Relaxed structures: Pnma NiGe(011) on P6/mmm NbB2(11-20)

1 cell of NiGe(011) on 2 of NbB2(11-20), with [100] along [1-100]; the film is strained by +1.0% and −1.1% in the plane and −0.3% along its normal. The learned potential PET-MAD placed the film on the substrate, for up to three pairs of terminations. DFT then relaxed up to 6 Å on each side of the interface, with the rest of the substrate held and the rest of the film rigid, and the same atoms of each slab alone.

The interface (32 B, 16 Ge, 16 Nb and 16 Ni atoms), relaxed in r2SCAN+rVV10:
80
Lattice="0 5.3663 0 -6.6392 0 0 0 0 35.84" pbc="T T F"
B -4.98 0.867 6.592
B -1.66 0.867 6.592
B -4.98 4.494 6.592
B -1.66 4.494 6.592
Nb -3.322 2.679 6.653
Nb -0.002 2.679 6.653
B -4.981 1.786 8.111
B -1.661 1.786 8.111
B -4.98 3.578 8.111
B -1.661 3.578 8.111
Nb -3.319 5.365 8.086
Nb 0.001 5.365 8.086
B -4.981 0.892 9.671
B -1.661 0.892 9.671
Nb -3.319 2.683 9.669
Nb 0 2.683 9.669
B -4.98 4.473 9.671
B -1.661 4.473 9.671
Nb -3.32 0 11.211
Nb 0 0 11.211
B -4.979 1.789 11.211
B -1.66 1.789 11.211
B -4.979 3.578 11.211
B -1.66 3.578 11.211
B -4.983 0.896 12.765
B -1.659 0.896 12.765
Nb -3.32 2.685 12.766
Nb -0.001 2.681 12.766
B -4.979 4.47 12.765
B -1.663 4.47 12.765
Nb -3.321 0 14.32
Nb -0.002 0 14.32
B -4.98 1.785 14.305
B -1.661 1.785 14.305
B -4.98 3.581 14.305
B -1.66 3.58 14.305
Nb -6.638 2.678 15.822
Nb -3.318 2.688 15.822
B -4.982 0.884 15.866
B -1.66 0.885 15.868
B -4.98 4.48 15.868
B -1.662 4.482 15.867
Nb -0.004 0.007 17.417
B -4.973 1.79 17.361
B -1.672 1.793 17.359
B -4.991 3.573 17.358
B -1.654 3.576 17.361
Nb -3.324 5.358 17.417
Ge -0.012 2.479 18.793
Ge -3.332 2.885 18.792
Ni -4.805 1.225 19.435
Ni -1.858 1.242 19.408
Ni -5.178 4.123 19.408
Ni -1.486 4.14 19.435
Ge -0.006 0.203 20.632
Ge -3.326 5.161 20.631
Ge -1.678 2.401 21.54
Ge -4.998 2.963 21.54
Ni -3.621 1.32 22.473
Ni -0.302 4.044 22.474
Ni -6.379 1.371 22.72
Ni -3.059 3.993 22.719
Ge -1.684 0.315 23.584
Ge -5.004 5.049 23.583
Ge -3.319 2.369 24.555
Ge -0.002 2.995 24.556
Ni -5.266 1.328 25.384
Ni -1.946 4.036 25.386
Ni -1.387 1.398 25.714
Ni -4.707 3.964 25.711
Ge -3.334 0.29 26.477
Ge -0.012 5.072 26.48
Ge -4.891 2.358 27.58
Ge -1.572 3.006 27.581
Ni -0.227 1.259 28.277
Ni -3.546 4.106 28.275
Ni -2.889 1.31 28.502
Ni -6.21 4.051 28.506
Ge -4.88 0.386 29.355
Ge -1.56 4.975 29.355

The slab of P6/mmm NbB2(11-20) alone (32 B and 16 Nb atoms), relaxed in r2SCAN+rVV10:
48
Lattice="0 5.3663 0 -6.6392 0 0 0 0 24" pbc="T T F"
B -4.98 0.867 6.608
B -1.66 0.867 6.608
B -4.98 4.494 6.607
B -1.66 4.494 6.607
Nb -3.322 2.679 6.669
Nb -0.002 2.679 6.669
B -4.981 1.786 8.127
B -1.661 1.786 8.127
B -4.98 3.578 8.127
B -1.661 3.578 8.127
Nb -3.319 5.365 8.102
Nb 0.001 5.365 8.102
B -4.981 0.892 9.687
B -1.661 0.892 9.687
Nb -3.319 2.683 9.685
Nb 0 2.683 9.685
B -4.98 4.473 9.686
B -1.661 4.473 9.686
Nb -3.32 0 11.227
Nb 0 0 11.227
B -4.979 1.789 11.227
B -1.66 1.789 11.227
B -4.979 3.578 11.227
B -1.66 3.578 11.227
B -4.98 0.898 12.782
B -1.66 0.898 12.782
Nb -3.32 2.683 12.801
Nb 0 2.683 12.801
B -4.98 4.469 12.782
B -1.66 4.469 12.782
Nb -3.32 0 14.324
Nb 0 0 14.324
B -4.98 1.788 14.332
B -1.66 1.788 14.332
B -4.98 3.578 14.332
B -1.66 3.578 14.332
B -4.98 0.896 15.894
B -1.66 0.896 15.894
Nb -3.32 2.683 15.904
Nb -0.001 2.683 15.904
B -4.98 4.47 15.894
B -1.66 4.47 15.894
Nb -3.32 0 17.336
Nb 0 0 17.336
B -4.98 1.821 17.419
B -1.66 1.821 17.419
B -4.98 3.545 17.419
B -1.66 3.545 17.419

The strained slab of Pnma NiGe(011) alone (16 Ge and 16 Ni atoms), relaxed in r2SCAN+rVV10:
32
Lattice="0 5.3663 0 -6.6392 0 0 0 0 24" pbc="T T F"
Ge -0.176 2.289 6.64
Ge -3.496 3.065 6.639
Ni -2.164 1.381 7.562
Ni -5.483 3.974 7.562
Ni -4.817 1.425 7.786
Ni -1.498 3.931 7.785
Ge -0.154 0.319 8.46
Ge -3.474 5.036 8.46
Ge -1.722 2.389 9.581
Ge -5.041 2.968 9.581
Ni -3.668 1.285 10.376
Ni -0.349 4.071 10.377
Ni -6.424 1.348 10.665
Ni -3.104 4.008 10.667
Ge -1.733 0.311 11.514
Ge -5.053 5.045 11.513
Ge -3.376 2.365 12.477
Ge -0.059 2.991 12.478
Ni -5.323 1.324 13.306
Ni -2.003 4.032 13.308
Ni -1.444 1.394 13.636
Ni -4.764 3.959 13.634
Ge -3.391 0.286 14.399
Ge -0.068 5.068 14.402
Ge -4.947 2.354 15.502
Ge -1.629 3.002 15.503
Ni -0.283 1.254 16.199
Ni -3.603 4.102 16.198
Ni -2.946 1.305 16.424
Ni -6.267 4.047 16.428
Ge -4.936 0.382 17.278
Ge -1.617 4.971 17.277
